Relaxed structures: Nb(110) on LaOBr(001) (matlockite structure)

The metal film is strained to fit the substrate, and the learned potential PET-MAD placed it. DFT then relaxed the substrate's upper half and the film's two nearest planes, with the rest of the film rigid.

The substrate's slab alone (16 Br, 16 La and 16 O atoms), relaxed in r2SCAN+rVV10:
48
Lattice="8.2869 0 0 0 8.2869 0 0 0 33.5258" pbc="T T F"
Br 2.07 4.141 5.5
Br 6.213 4.141 5.5
Br 2.07 8.285 5.5
Br 6.213 8.285 5.5
La 4.141 2.07 7.087
La 8.285 2.07 7.087
La 4.141 6.213 7.087
La 8.285 6.213 7.087
O 2.07 2.07 8.278
O 6.213 2.07 8.278
O 4.141 4.142 8.278
O 8.285 4.142 8.278
O 2.07 6.213 8.278
O 6.213 6.213 8.278
O 4.141 8.285 8.278
O 8.285 8.285 8.278
La 2.07 4.142 9.472
La 6.213 4.142 9.472
La 2.07 8.285 9.472
La 6.213 8.285 9.472
Br 0 2.072 10.97
Br 4.143 2.072 10.97
Br 0 6.215 10.97
Br 4.143 6.215 10.97
Br 2.072 0 13.006
Br 6.215 0 13.006
Br 2.072 4.143 13.006
Br 6.215 4.143 13.006
La 4.141 2.07 14.503
La 8.285 2.07 14.503
La 4.141 6.213 14.503
La 8.285 6.213 14.503
O 2.069 2.07 15.696
O 6.213 2.07 15.696
O 4.141 4.141 15.696
O 8.284 4.141 15.696
O 2.069 6.213 15.696
O 6.213 6.213 15.696
O 4.141 8.285 15.696
O 8.284 8.285 15.696
La 2.069 4.141 16.887
La 6.213 4.141 16.887
La 2.069 8.285 16.887
La 6.213 8.285 16.887
Br 4.141 2.07 18.474
Br 8.285 2.07 18.474
Br 4.141 6.213 18.474
Br 8.285 6.213 18.474

The strained film alone (36 Nb atoms), relaxed in r2SCAN+rVV10:
36
Lattice="8.2869 0 0 0 8.2869 0 0 0 33.5258" pbc="T T F"
Nb 1.562 0.458 20.712
Nb 4.325 1.379 20.712
Nb 7.087 2.3 20.712
Nb 1.562 3.221 20.712
Nb 4.325 4.141 20.712
Nb 7.087 5.062 20.712
Nb 1.562 5.983 20.712
Nb 4.325 6.904 20.712
Nb 7.087 7.825 20.712
Nb 5.705 0.459 22.965
Nb 0.18 1.38 22.965
Nb 2.943 2.301 22.965
Nb 5.705 3.222 22.965
Nb 0.18 4.143 22.965
Nb 2.943 5.063 22.965
Nb 5.705 5.984 22.965
Nb 0.18 6.905 22.965
Nb 2.943 7.825 22.965
Nb 1.562 0.461 25.321
Nb 4.324 1.381 25.321
Nb 7.086 2.302 25.321
Nb 1.562 3.223 25.321
Nb 4.324 4.144 25.321
Nb 7.086 5.064 25.321
Nb 1.562 5.985 25.321
Nb 4.324 6.906 25.321
Nb 7.086 7.827 25.321
Nb 5.705 0.461 27.652
Nb 0.18 1.381 27.652
Nb 2.943 2.302 27.652
Nb 5.705 3.223 27.652
Nb 0.18 4.144 27.652
Nb 2.943 5.064 27.652
Nb 5.705 5.985 27.652
Nb 0.18 6.906 27.652
Nb 2.943 7.827 27.652
